Relaxed structures from a DFT study of a free-standing (110) film of 6 cation layers cut from tetragonal (P42/nmc) ZrO2; indexed on a 3.6 × 3.6 × 5.2 Å cell, 1×2 cell, bare

They can include metastable forms, forms that only their symmetry keeps from distorting, and reference structures, such as a clean host or a free molecule. Many lattices were held, and may come from another functional. Learned potentials proposed many of the starting structures, and made any amorphous part.

A film (48 O and 24 Zr atoms), relaxed in r2SCAN+rVV10:
72
Lattice="5.0837 0 0 0 10.4077 0 0 0 29.4" pbc="T T F"
O 1.422 5.467 7.01
O 4.17 7.872 7.033
O 4.222 0.345 7.07
O 3.963 3.338 7.205
Zr 0.294 6.68 8.027
Zr 3.264 9.271 8.029
Zr 2.585 4.324 8.153
Zr 4.699 1.823 8.283
O 1.659 8.049 8.629
O 1.429 2.763 8.675
O 3.852 5.714 9.162
O 3.495 0.464 9.488
O 0.921 0.528 9.622
O 1.299 5.587 9.696
O 3.996 8.384 9.771
O 3.746 3.153 9.874
Zr 2.419 7.135 10.504
Zr 2.233 1.791 10.551
Zr 4.854 4.695 10.872
Zr 4.833 9.958 10.949
O 1.051 3.19 11.44
O 1.135 8.402 11.398
O 3.794 6.278 11.835
O 3.73 1.098 11.982
O 1.244 5.925 12.233
O 1.202 0.704 12.252
O 3.951 3.843 12.616
O 3.907 8.982 12.608
Zr 0.141 2.291 13.201
Zr 0.182 7.467 13.153
Zr 2.697 5.163 13.548
Zr 2.708 10.372 13.587
O 1.424 3.603 14.092
O 1.41 8.807 14.089
O 3.788 6.729 14.51
O 3.781 1.533 14.568
O 1.231 6.352 14.832
O 1.224 1.156 14.891
O 3.588 4.281 15.308
O 3.603 9.485 15.312
Zr 2.304 7.921 15.814
Zr 2.315 2.722 15.853
Zr 4.83 0.418 16.248
Zr 4.87 5.594 16.199
O 1.061 4.042 16.784
O 1.106 9.311 16.794
O 3.81 7.181 17.148
O 3.768 1.96 17.167
O 1.281 6.787 17.418
O 1.217 1.606 17.566
O 3.96 4.695 17.959
O 3.876 9.89 18.003
Zr 0.157 3.189 18.528
Zr 0.178 8.334 18.452
Zr 2.778 6.093 18.849
Zr 2.591 0.749 18.897
O 1.265 4.732 19.526
O 1.012 9.909 19.632
O 3.711 2.297 19.703
O 4.09 7.356 19.777
O 1.516 7.421 19.915
O 1.157 2.172 20.239
O 3.583 5.12 20.722
O 3.349 10.244 20.772
Zr 0.31 6.063 21.117
Zr 2.425 3.561 21.246
Zr 4.715 1.205 21.373
Zr 1.742 9.023 21.374
O 1.052 4.552 22.196
O 0.773 7.546 22.329
O 0.84 0.016 22.37
O 3.591 2.421 22.39

A film (48 O and 24 Zr atoms), relaxed in r2SCAN+rVV10:
72
Lattice="5.0837 0 0 0 10.4077 0 0 0 29.1" pbc="T T F"
O 3.457 1.25 6.992
O 3.457 6.454 6.992
O 1.01 3.865 7.179
O 1.01 9.069 7.179
Zr 4.677 2.526 7.918
Zr 4.677 7.73 7.918
Zr 2.239 5.175 8.078
Zr 2.239 10.379 8.078
O 0.911 1.333 8.826
O 0.91 6.537 8.826
O 3.695 3.981 8.999
O 3.695 9.185 8.999
O 3.521 1.421 9.563
O 3.521 6.625 9.563
O 1.264 4.157 9.845
O 1.264 9.361 9.845
Zr 4.977 0.321 10.539
Zr 4.977 5.525 10.539
Zr 2.609 2.914 10.771
Zr 2.609 8.117 10.771
O 1.348 1.311 11.656
O 1.348 6.515 11.656
O 3.97 4.194 11.757
O 3.97 9.398 11.757
O 3.86 1.646 12.015
O 3.86 6.85 12.015
O 1.569 3.828 12.433
O 1.569 9.032 12.433
Zr 2.724 0.178 13.202
Zr 0.2 2.509 13.211
Zr 2.724 5.382 13.202
Zr 0.2 7.713 13.211
O 4.594 0.647 14.12
O 4.594 5.85 14.12
O 1.887 1.83 14.287
O 1.887 7.033 14.287
O 4.43 3.391 14.815
O 4.43 8.595 14.815
O 2.053 4.573 14.979
O 2.053 9.777 14.979
Zr 2.742 2.712 15.891
Zr 0.184 5.043 15.897
Zr 2.743 7.915 15.891
Zr 0.184 10.247 15.897
O 4.113 1.393 16.669
O 4.113 6.597 16.669
O 1.321 3.579 17.086
O 1.321 8.783 17.086
O 1.432 1.032 17.341
O 1.432 6.236 17.341
O 3.893 3.911 17.445
O 3.893 9.115 17.445
Zr 0.072 2.313 18.329
Zr 0.072 7.517 18.329
Zr 2.44 4.906 18.56
Zr 2.44 10.11 18.56
O 3.81 1.07 19.256
O 3.81 6.274 19.256
O 0.984 3.806 19.537
O 0.984 9.01 19.537
O 1.157 1.248 20.1
O 1.157 6.452 20.1
O 3.457 3.895 20.274
O 3.457 9.098 20.274
Zr 4.785 0.054 21.024
Zr 4.785 5.258 21.024
Zr 2.138 2.703 21.182
Zr 2.138 7.907 21.182
O 3.556 1.364 21.921
O 3.556 6.568 21.921
O 0.92 3.978 22.108
O 0.92 9.182 22.108

A film (48 O and 24 Zr atoms), relaxed in r2SCAN+rVV10 with its symmetry held:
72
Lattice="5.0837 0 0 0 10.4077 0 0 0 28.8" pbc="T T F"
O 1.205 1.416 6.981
O 3.879 3.788 6.981
O 3.902 6.654 7.025
O 1.182 8.958 7.025
Zr 0 2.602 7.997
Zr 3.027 5.232 8.095
Zr 0 7.806 8.117
Zr 2.057 10.38 8.095
O 3.757 1.196 8.974
O 1.327 4.008 8.974
O 1.481 6.636 9.05
O 3.602 8.975 9.05
O 1.186 1.412 9.502
O 3.897 3.791 9.502
O 4.004 6.358 9.555
O 1.08 9.253 9.555
Zr 2.542 2.602 10.446
Zr 4.899 0.109 10.546
Zr 0.185 5.095 10.546
Zr 2.542 7.806 10.589
O 3.701 1.585 11.756
O 1.383 3.618 11.756
O 1.314 6.238 11.764
O 3.77 9.373 11.764
O 1.065 0.967 11.976
O 4.019 4.237 11.976
O 3.735 6.839 11.988
O 1.349 8.773 11.988
Zr 0 2.602 13.121
Zr 2.605 5.213 13.119
Zr 2.479 10.399 13.119
Zr 0 7.806 13.158
O 3.813 1.06 14.4
O 1.271 1.58 14.4
O 3.813 3.624 14.4
O 1.271 4.143 14.4
O 3.813 6.232 14.4
O 1.271 6.732 14.4
O 3.813 8.879 14.4
O 1.271 9.379 14.4
Zr 2.542 7.806 15.642
Zr 2.542 2.602 15.679
Zr 5.021 5.213 15.681
Zr 0.063 10.399 15.681
O 1.477 0.967 16.824
O 3.607 4.237 16.824
O 3.891 6.839 16.812
O 1.193 8.773 16.812
O 3.924 1.585 17.044
O 1.159 3.618 17.044
O 1.228 6.238 17.036
O 3.856 9.373 17.036
Zr 0 7.806 18.211
Zr 2.727 0.109 18.254
Zr 2.357 5.095 18.254
Zr 0 2.602 18.354
O 3.622 6.358 19.245
O 1.462 9.253 19.245
O 1.355 1.412 19.298
O 3.728 3.791 19.298
O 3.869 1.196 19.826
O 1.215 4.008 19.826
O 1.061 6.636 19.75
O 4.023 8.975 19.75
Zr 4.599 5.232 20.705
Zr 2.542 7.806 20.683
Zr 0.485 10.38 20.705
Zr 2.542 2.602 20.803
O 1.337 1.416 21.819
O 3.747 3.788 21.819
O 3.724 6.654 21.775
O 1.36 8.958 21.775

A film (48 O and 24 Zr atoms), relaxed in r2SCAN+rVV10:
72
Lattice="5.0837 0 0 0 10.4077 0 0 0 28.9" pbc="T T F"
O 3.99 3.947 6.98
O 4.03 6.81 7
O 1.319 1.603 7.106
O 1.191 9.217 7.107
Zr 0.068 2.785 8.05
Zr 3.125 5.407 8.075
Zr 0.084 7.953 8.125
Zr 2.075 0.146 8.246
O 1.666 6.848 8.852
O 3.706 1.439 9.013
O 1.45 4.089 8.994
O 3.677 9.189 9.089
O 3.985 3.993 9.507
O 4.135 6.533 9.541
O 1.124 1.485 9.674
O 1.147 9.296 9.763
Zr 2.536 2.861 10.434
Zr 4.743 0.177 10.485
Zr 2.588 7.778 10.571
Zr 5.073 5.184 10.83
O 1.727 5.999 11.469
O 3.437 1.456 11.742
O 1.126 3.501 11.828
O 3.828 9.25 11.815
O 3.732 4.022 11.957
O 4.117 6.625 11.976
O 0.766 0.71 12.172
O 1.527 8.479 12.219
Zr 4.872 2.44 13.126
Zr 2.378 10.305 13.098
Zr 2.5 5.117 13.242
Zr 4.954 7.925 13.284
O 3.668 1.064 14.395
O 3.711 3.636 14.416
O 3.657 6.28 14.419
O 1.123 6.67 14.374
O 1.12 1.604 14.489
O 1.179 4.173 14.52
O 3.654 8.964 14.527
O 1.101 9.355 14.493
Zr 2.421 7.696 15.634
Zr 5.022 0.124 15.662
Zr 2.355 2.765 15.752
Zr 4.935 5.303 15.803
O 3.327 4.488 16.732
O 4.082 7.134 16.687
O 1.22 1.176 16.936
O 1.589 8.976 16.946
O 3.697 1.7 17.059
O 1.3 6.356 17.085
O 0.913 3.744 17.154
O 4.28 9.616 17.427
Zr 2.546 0.021 18.079
Zr 0.063 7.836 18.332
Zr 2.216 5.024 18.413
Zr 0.01 2.346 18.461
O 3.702 6.311 19.14
O 3.681 3.714 19.226
O 1.451 1.214 19.393
O 1.607 9.085 19.369
O 1.149 6.426 19.809
O 3.998 1.11 19.9
O 1.18 3.768 19.887
O 4.219 8.762 20.046
Zr 4.63 5.059 20.654
Zr 2.623 2.419 20.849
Zr 2.638 7.658 20.777
Zr 0.594 10.204 20.83
O 3.873 3.601 21.792
O 3.75 6.397 21.795
O 1.46 1.258 21.92
O 1.5 8.801 21.904
